Relaxed surfaces of MoGaGe (Pnma)

Miller indices refer to the conventional cell with roughly a = 6.4 Å, b = 3.4 Å, c = 8.6 Å. A slab's termination, or an adsorbate's site, needn't be the most stable one. Unless it was free, the lattice is the bulk crystal's, which may come from another functional.

A (001) slab (4 Ga, 4 Ge and 4 Mo atoms, net moment 0.2 μB), relaxed in r2SCAN with the first 6 atoms held:
12
Lattice="3.4482 0 0 0 6.269 0 0 0 22.724" pbc="T T F"
Mo 0.862 4.775 9.794
Ga 2.586 2.764 10.189
Ge 0.862 0.908 11.018
Ge 2.586 5.361 11.706
Ga 0.862 3.504 12.535
Mo 2.586 1.494 12.929
Ge 2.586 3.573 7.766
Ga 2.586 6.11 8.254
Mo 0.862 1.763 8.539
Mo 2.586 4.506 14.185
Ga 0.862 0.159 14.47
Ge 0.862 2.696 14.958

A (001) slab (4 Ga, 4 Ge and 4 Mo atoms, net moment 0.9 μB), relaxed in r2SCAN with the first 6 atoms held:
12
Lattice="3.4482 0 0 0 6.269 0 0 0 22.724" pbc="T T F"
Ge 2.586 3.573 6.516
Ga 2.586 6.11 7.004
Mo 0.862 1.763 7.289
Mo 0.862 4.775 8.544
Ga 2.586 2.764 8.939
Ge 0.862 0.908 9.768
Ge 2.586 5.398 10.446
Ga 0.862 3.508 10.993
Mo 2.586 1.514 11.717
Mo 2.586 4.521 12.83
Ga 0.862 0.135 13.193
Ge 0.862 2.739 13.483

A (001) slab with C added as an adsorbate (1 C, 8 Ga, 8 Ge and 8 Mo atoms, net moment 0.8 μB), relaxed in r2SCAN with the first 12 atoms held:
25
Lattice="-6.8965 0 0 -3.4482 -6.269 0 0 0 22.724" pbc="T T F"
Ge -7.759 -2.696 6.516
Ge -4.31 -2.696 6.516
Ga -4.31 -0.159 7.004
Ga -0.862 -0.159 7.004
Mo -6.034 -4.506 7.289
Mo -2.586 -4.506 7.289
Mo -6.034 -1.494 8.544
Mo -2.586 -1.494 8.544
Ga -7.759 -3.504 8.939
Ga -4.31 -3.504 8.939
Ge -9.483 -5.361 9.768
Ge -6.034 -5.361 9.768
Ge -4.323 -0.865 10.434
Ge -0.85 -0.865 10.434
Ga -2.586 -2.781 10.922
Ga -6.034 -2.79 11.017
Mo -7.75 -4.72 11.717
Mo -4.319 -4.72 11.718
Mo -7.685 -1.787 12.863
Mo -4.384 -1.786 12.862
Ga -6.035 -6.199 13.044
Ga -9.482 -6.044 13.096
Ge -2.587 -3.486 13.424
Ge -6.034 -3.711 14.046
C -6.035 -1.651 13.96

A (001) slab with O added as an adsorbate (8 Ga, 8 Ge, 8 Mo and 1 O atoms, net moment 1.7 μB), relaxed in r2SCAN with the first 12 atoms held:
25
Lattice="-6.8965 0 0 -3.4482 -6.269 0 0 0 22.724" pbc="T T F"
Ge -7.759 -2.696 6.516
Ge -4.31 -2.696 6.516
Ga -4.31 -0.159 7.004
Ga -0.862 -0.159 7.004
Mo -6.034 -4.506 7.289
Mo -2.586 -4.506 7.289
Mo -6.034 -1.494 8.544
Mo -2.586 -1.494 8.544
Ga -7.759 -3.504 8.939
Ga -4.31 -3.504 8.939
Ge -9.483 -5.361 9.768
Ge -6.034 -5.361 9.768
Ge -4.318 -0.877 10.464
Ge -0.854 -0.877 10.464
Ga -6.034 -2.793 11.029
Ga -2.586 -2.747 10.979
Mo -7.801 -4.719 11.67
Mo -4.268 -4.719 11.67
Mo -4.139 -1.769 12.892
Mo -1.033 -1.769 12.892
Ga -9.483 -6.254 13.058
Ga -6.034 -5.686 13.228
Ge -2.586 -3.788 13.512
Ge -6.034 -3.24 13.721
O -2.586 -1.011 14.085

A (001) slab with O added as an adsorbate (8 Ga, 8 Ge, 8 Mo and 1 O atoms, net moment 0.6 μB), relaxed in r2SCAN with the first 12 atoms held:
25
Lattice="-6.8965 0 0 -3.4482 -6.269 0 0 0 22.724" pbc="T T F"
Ge -7.759 -2.696 6.516
Ge -4.31 -2.696 6.516
Ga -4.31 -0.159 7.004
Ga -0.862 -0.159 7.004
Mo -6.034 -4.506 7.289
Mo -2.586 -4.506 7.289
Mo -6.034 -1.494 8.544
Mo -2.586 -1.494 8.544
Ga -7.759 -3.504 8.939
Ga -4.31 -3.504 8.939
Ge -9.483 -5.361 9.768
Ge -6.034 -5.361 9.768
Ge -4.31 -0.879 10.444
Ge -0.862 -0.893 10.423
Ga -6.026 -2.761 11.027
Ga -2.594 -2.761 11.027
Mo -4.31 -4.805 11.676
Mo -7.759 -4.71 11.696
Mo -4.31 -1.729 12.829
Ga -9.421 -6.086 13.134
Ga -6.096 -6.086 13.134
Mo -7.759 -1.685 13.374
Ge -5.906 -3.565 13.525
Ge -2.715 -3.565 13.525
O -0.862 -1.509 15.05

A (001) slab with O added as an adsorbate (8 Ga, 8 Ge, 8 Mo and 1 O atoms, net moment 1 μB), relaxed in r2SCAN with the first 12 atoms held:
25
Lattice="-6.8965 0 0 -3.4482 -6.269 0 0 0 22.724" pbc="T T F"
Ge -7.759 -2.696 6.516
Ge -4.31 -2.696 6.516
Ga -4.31 -0.159 7.004
Ga -0.862 -0.159 7.004
Mo -6.034 -4.506 7.289
Mo -2.586 -4.506 7.289
Mo -6.034 -1.494 8.544
Mo -2.586 -1.494 8.544
Ga -7.759 -3.504 8.939
Ga -4.31 -3.504 8.939
Ge -9.483 -5.361 9.768
Ge -6.034 -5.361 9.768
Ge -4.312 -0.863 10.456
Ge -0.86 -0.863 10.456
Ga -6.034 -2.755 10.994
Ga -2.586 -2.751 10.962
Mo -7.755 -4.746 11.71
Mo -4.314 -4.746 11.711
Mo -7.763 -1.785 12.83
Mo -4.306 -1.785 12.83
Ga -9.482 -6.182 13.136
Ga -6.034 -6.142 13.433
Ge -2.586 -3.542 13.396
Ge -6.034 -3.512 13.594
O -6.037 -4.835 14.782

A (001) slab (8 Ga, 8 Ge and 8 Mo atoms, net moment 1.9 μB), relaxed in r2SCAN with the first 12 atoms held:
24
Lattice="-6.8965 0 0 -3.4482 -6.269 0 0 0 22.724" pbc="T T F"
Ge -7.759 -2.696 6.516
Ge -4.31 -2.696 6.516
Ga -4.31 -0.159 7.004
Ga -0.862 -0.159 7.004
Mo -6.034 -4.506 7.289
Mo -2.586 -4.506 7.289
Mo -6.034 -1.494 8.544
Mo -2.586 -1.494 8.544
Ga -7.759 -3.504 8.939
Ga -4.31 -3.504 8.939
Ge -9.483 -5.361 9.768
Ge -6.034 -5.361 9.768
Ge -4.311 -0.871 10.447
Ge -0.862 -0.871 10.447
Ga -6.034 -2.761 10.996
Ga -2.586 -2.759 10.995
Mo -7.758 -4.754 11.715
Mo -4.311 -4.754 11.715
Mo -7.758 -1.746 12.832
Mo -4.311 -1.746 12.832
Ga -9.483 -6.134 13.19
Ga -6.034 -6.134 13.195
Ge -6.034 -3.531 13.489
Ge -2.586 -3.53 13.485
